Relaxed surfaces of TaSbO5 (P21/c)

Miller indices refer to the conventional cell with roughly a = 12.8 Å, b = 4.8 Å, c = 5.5 Å, beta = 103.8°. A slab's termination, or an adsorbate's site, needn't be the most stable one. Unless it was free, the lattice is the bulk crystal's, which may come from another functional.

A (100) slab (20 O, 4 Sb and 4 Ta atoms), relaxed in r2SCAN:
28
Lattice="4.8346 0 0 0 5.4809 0 0 0 26.2102" pbc="T T F"
O 1.043 1.918 7.426
O 1.374 4.659 7.426
Ta 2.286 0.683 8.234
O 3.462 2.234 8.242
Ta 0.131 3.423 8.234
O 3.79 4.975 8.242
O 1.674 0.597 10.023
O 0.743 3.337 10.023
O 4.023 1.391 11.271
O 3.229 4.131 11.271
Sb 2.475 0.332 11.735
Sb 4.777 3.072 11.735
O 1.585 2.009 12.525
O 0.833 4.749 12.525
O 3.25 0.384 13.685
O 4.002 3.125 13.685
Sb 2.36 2.061 14.475
Sb 0.057 4.802 14.475
O 0.812 1.002 14.94
O 1.605 3.743 14.94
O 3.16 1.796 16.187
O 4.092 4.537 16.187
O 1.373 0.159 17.968
Ta 2.548 1.71 17.976
O 1.044 2.9 17.968
Ta 4.704 4.451 17.976
O 3.791 0.475 18.784
O 3.461 3.216 18.784

A (100) slab (20 O, 4 Sb and 4 Ta atoms), relaxed in r2SCAN:
28
Lattice="4.8346 0 0 0 5.4809 0 0 0 26.1592" pbc="T T F"
O 3.344 0.295 7.365
O 3.908 3.036 7.365
O 0.889 0.862 8.242
Sb 2.527 1.903 8.16
O 1.528 3.603 8.242
Sb 4.725 4.644 8.16
O 3.135 1.791 9.971
O 4.117 4.532 9.971
O 0.923 2.661 11.317
O 1.495 5.402 11.317
Ta 2.436 1.456 11.704
Ta 4.816 4.196 11.704
O 3.977 0.498 12.524
O 3.275 3.238 12.524
O 1.56 1.548 13.635
O 0.857 4.289 13.635
Ta 0.019 0.591 14.455
Ta 2.398 3.331 14.455
O 3.912 2.126 14.842
O 3.34 4.866 14.842
O 0.717 0.255 16.189
O 1.7 2.995 16.189
O 3.306 1.184 17.917
O 3.946 3.925 17.917
Sb 0.11 0.143 17.999
Sb 2.308 2.883 17.999
O 0.926 1.751 18.794
O 1.491 4.491 18.794

A (21-1) slab (80 O, 16 Sb and 16 Ta atoms), relaxed in r2SCAN:
112
Lattice="7.3085 0 0 -1.4033 13.4754 0 0 0 28.3422" pbc="T T F"
O 4.836 7.331 7.221
Sb 3.007 6.739 7.378
Sb -0.685 6.666 7.505
O 0.016 12.751 7.594
O 3.408 4.829 7.66
O 2.445 2.073 7.834
O 1.408 10.031 7.866
O 1.44 11.052 8.517
O 6.14 5.068 8.562
O 3.826 0.094 8.773
Ta 1.885 0.473 8.802
O 5.016 2.581 8.854
Ta 3.132 3.469 8.929
O -0.171 7.925 8.875
O -0.027 1.51 8.987
O 1.243 3.997 9.166
O 2.631 7.107 9.242
Ta 5.491 0.588 9.41
Ta 6.778 3.504 9.366
O 4.865 12.338 9.493
O 3.848 9.653 9.64
O 2.59 2.039 10.45
O 0.259 12.806 10.418
O 3.745 4.519 10.494
O 5.099 7.396 10.6
O -0.885 10.16 10.59
Sb 3.313 8.107 10.721
Sb -0.435 8.069 10.777
O 1.396 9.057 10.877
Sb 4.509 11.005 10.852
Sb 0.901 11.078 10.875
O 2.687 11.71 11.074
O 5.32 1.002 11.154
O 6.544 3.566 11.202
O 0.269 6.304 11.182
O 2.917 6.739 12.041
O 3.936 9.472 12.199
O 5.258 12.097 12.242
O 0.45 1.533 12.267
Ta 2.263 1.954 12.328
O 1.752 4.048 12.333
Ta 3.628 4.991 12.301
O 4.154 2.927 12.632
Ta 0.028 5.08 12.6
Ta 5.926 2.072 12.735
O 5.413 5.422 12.687
O -0.683 8.414 12.688
O 2.995 0.254 12.817
O 0.614 11.054 12.893
O 5.667 0.671 13.925
O 6.698 3.434 13.888
O 1.872 8.834 13.871
O 0.572 6.048 14.026
O 3.147 11.528 14.003
Sb 0.049 9.41 14.115
Sb 5.02 12.379 14.148
Sb 3.621 9.505 14.195
Sb 1.284 12.474 14.228
O 2.164 2.361 14.316
O 5.495 10.357 14.34
O 4.378 7.738 14.417
O 3.347 4.975 14.455
O -0.539 13.05 14.471
O 0.719 10.83 15.45
O -0.259 8.155 15.526
Ta 4.119 6.337 15.607
O 4.632 2.987 15.656
Ta 2.708 3.329 15.742
O 5.891 5.482 15.71
O 2.017 13.471 15.654
Ta 6.417 3.418 16.042
O 0.985 4.361 16.009
Ta 0.474 6.455 16.014
O 2.286 6.876 16.075
O 3.384 9.787 16.1
O 4.706 12.412 16.144
O 7.128 1.67 16.302
O 3.501 4.843 17.14
O 2.467 2.105 17.161
O 4.725 7.407 17.188
O 5.954 10.174 17.268
Sb 0.433 10.806 17.467
Sb 4.133 10.88 17.49
O -0.063 12.827 17.465
Sb 3.171 0.34 17.565
Sb 6.731 0.302 17.621
O 4.945 1.013 17.742
O 6.3 3.89 17.848
O 2.218 11.725 17.752
O 0.146 6.37 17.893
O 1.074 9.078 17.924
O 4.794 12.231 18.703
O 3.777 9.546 18.849
Ta 4.554 7.821 18.933
Ta 3.267 4.905 18.976
O 0.105 1.302 19.1
O 1.493 4.412 19.176
Ta -0.396 4.94 19.413
O 2.764 6.899 19.355
O 2.908 0.484 19.468
O 5.029 5.828 19.489
Ta 0.851 7.936 19.54
O 6.219 8.315 19.569
O 3.905 3.341 19.78
O -0.107 10.832 19.825
O 0.291 6.336 20.509
O -0.075 11.853 20.476
O 6.637 3.58 20.682
O 1.317 9.133 20.748
Sb 3.421 1.743 20.837
Sb 7.038 1.67 20.965
O 5.209 1.078 21.121

A (110) slab (60 O, 12 Sb and 12 Ta atoms), relaxed in r2SCAN:
84
Lattice="5.4809 0 0 2.3934 13.3352 0 0 0 30.9299" pbc="T T F"
O 3.204 13.179 7.469
O 4.403 8.313 8.807
O 4.936 4.815 9.1
Ta 0.956 0.113 9.162
O 0.581 2.059 9.179
O 4.187 11.372 9.317
Sb 4.878 6.629 9.582
O 2.657 0.435 10.088
O 6.59 7.172 10.113
Ta 4.153 9.779 10.139
O 1.992 4.641 10.21
O 7.427 12.787 10.292
Sb 5.918 3.477 10.415
O 4.188 2.953 11.044
O 3.681 6.889 11.003
O 2.567 9.608 10.997
Sb 1.991 6.096 11.529
O 5.468 9.523 11.454
Ta 5.937 12.92 11.468
O 1.391 2.564 11.872
O 5.74 5.212 12.034
O 4.374 11.916 12.015
Sb 3.109 2.821 12.641
O 7.062 11.53 12.605
O 1.729 7.591 12.726
Ta 6.962 9.484 12.698
O 3.522 0.941 12.75
O 3.086 4.872 12.766
O 0.63 0.537 13.646
O 4.483 7.191 13.668
O 3.234 9.844 13.7
Ta 3.321 12 13.651
O 4.756 3.21 13.8
Sb 4.805 5.299 13.819
O 5.952 9.622 14.379
O 2.025 2.918 14.49
O 1.02 5.467 14.658
O 4.844 11.959 14.739
Sb 0.337 1.877 14.998
Ta 4.203 8.541 14.952
O 2.144 11.731 15.235
O 3.748 5.172 15.431
O 4.126 1.152 15.499
O 2.643 7.928 15.694
Sb 2.057 4.447 15.932
Ta 6.065 11.118 15.978
O 5.424 7.701 16.191
O 1.373 0.857 16.272
O 5.849 3.406 16.44
O 4.316 10.037 16.551
Sb 3.07 1.025 17.11
O 3.119 3.114 17.13
O 7.034 9.816 17.23
O 1.763 5.787 17.284
Ta 1.466 7.659 17.279
O 5.785 12.469 17.262
O 4.788 1.453 18.164
O 4.352 5.384 18.18
Ta 3.306 10.175 18.232
O 3.058 12.068 18.204
Sb 4.765 3.503 18.289
O 3.205 8.129 18.325
O 2.134 1.112 18.895
O 5.894 7.743 18.915
O 1.002 3.76 19.058
Sb 0.403 0.228 19.401
Ta 4.331 6.739 19.462
O 4.799 10.137 19.476
O 3.686 3.371 19.886
O 2.22 10.051 19.933
O 6.587 12.771 19.927
Sb 1.957 2.847 20.515
O 2.841 6.872 20.638
O 0.401 1.683 20.72
O 5.218 5.889 20.842
Ta 6.115 9.88 20.791
O 3.678 12.488 20.817
Sb 5.389 13.031 21.348
O 6.08 8.287 21.613
O 2.938 1.509 21.83
O 1.812 4.265 21.751
Ta 1.437 6.211 21.768
O 5.865 11.346 22.123
O 1.583 6.48 23.461

A (011) slab (60 O, 12 Sb and 12 Ta atoms), relaxed in r2SCAN:
84
Lattice="7.3085 0 0 -2.3154 12.5946 0 0 0 27.1621" pbc="T T F"
O 5.601 3.77 7.393
O 4.999 0.09 8.263
O 1.139 3.785 8.361
O 1.134 0.394 8.597
O 3.312 2.204 8.573
Sb -0.741 4.072 8.893
Ta 3.203 0.283 9.015
O 3.18 9.999 9.039
Ta 6.657 0.46 9.149
O -0.375 5.971 9.072
O 0.448 11.025 9.295
Sb 2.734 3.815 9.358
O 6.434 2.198 9.644
O 4.447 4.782 9.702
O 2.209 5.734 10.161
O 0.642 8.206 10.315
O 5.519 9.668 10.443
O 3.628 0.539 10.741
Ta 3.601 9.943 10.71
O 4.261 12.006 10.695
Sb 0.279 6.375 10.844
Ta 0.001 9.911 10.798
Sb 3.981 6.323 10.916
O 2.402 3.101 11.082
O -0.188 4.352 11.067
O 3.328 8.059 11.164
O 5.745 6.805 11.392
O 1.875 10.642 11.564
O -0.562 11.684 11.943
O 0.259 1.617 12.177
O 5.027 2.95 12.18
O 3.733 5.282 12.574
O 1.123 6.524 12.569
O -0.136 9.211 12.699
Ta 1.35 12.289 12.675
Ta -2.246 12.374 12.721
Sb 3.213 3.21 12.796
Sb -0.482 3.278 12.781
O 4.408 10.403 12.905
O 5.434 0.092 12.99
O 2.957 1.397 13.288
O 1.388 3.946 13.445
O 6.341 5.121 13.717
O 4.773 7.669 13.874
O 2.296 8.975 14.172
O 1.006 11.258 14.257
Sb 0.903 5.788 14.382
Sb 4.516 5.857 14.366
Ta 0.352 9.288 14.441
Ta 4.064 9.372 14.487
O -1.759 12.451 14.463
O 6.606 2.543 14.593
O 3.996 3.784 14.588
O 2.703 6.117 14.982
O 0.162 7.45 14.985
O -1.332 9.977 15.219
O 3.539 11.019 15.598
O 1.984 2.262 15.77
O 4.401 1.008 15.998
O 0.609 4.715 16.095
O 5.327 5.966 16.08
Sb 3.748 2.743 16.246
Sb 0.142 2.692 16.318
O 4.101 8.527 16.421
Ta -1.896 11.75 16.364
O 1.153 9.655 16.467
Ta 1.813 11.719 16.452
O -0.105 11.994 16.719
O 7.087 0.86 16.847
O 5.521 3.333 17.001
O 3.283 4.285 17.46
O 1.296 6.869 17.518
Sb 4.996 5.252 17.804
O 4.966 10.636 17.867
Ta 1.073 8.606 18.013
O 0.796 3.096 18.09
Ta 4.526 8.784 18.147
O 2.234 11.663 18.124
Sb 1.162 4.995 18.269
O 4.418 6.862 18.59
O -0.713 8.673 18.565
O -0.718 5.282 18.801
O 2.73 8.977 18.899
O 2.128 5.297 19.769
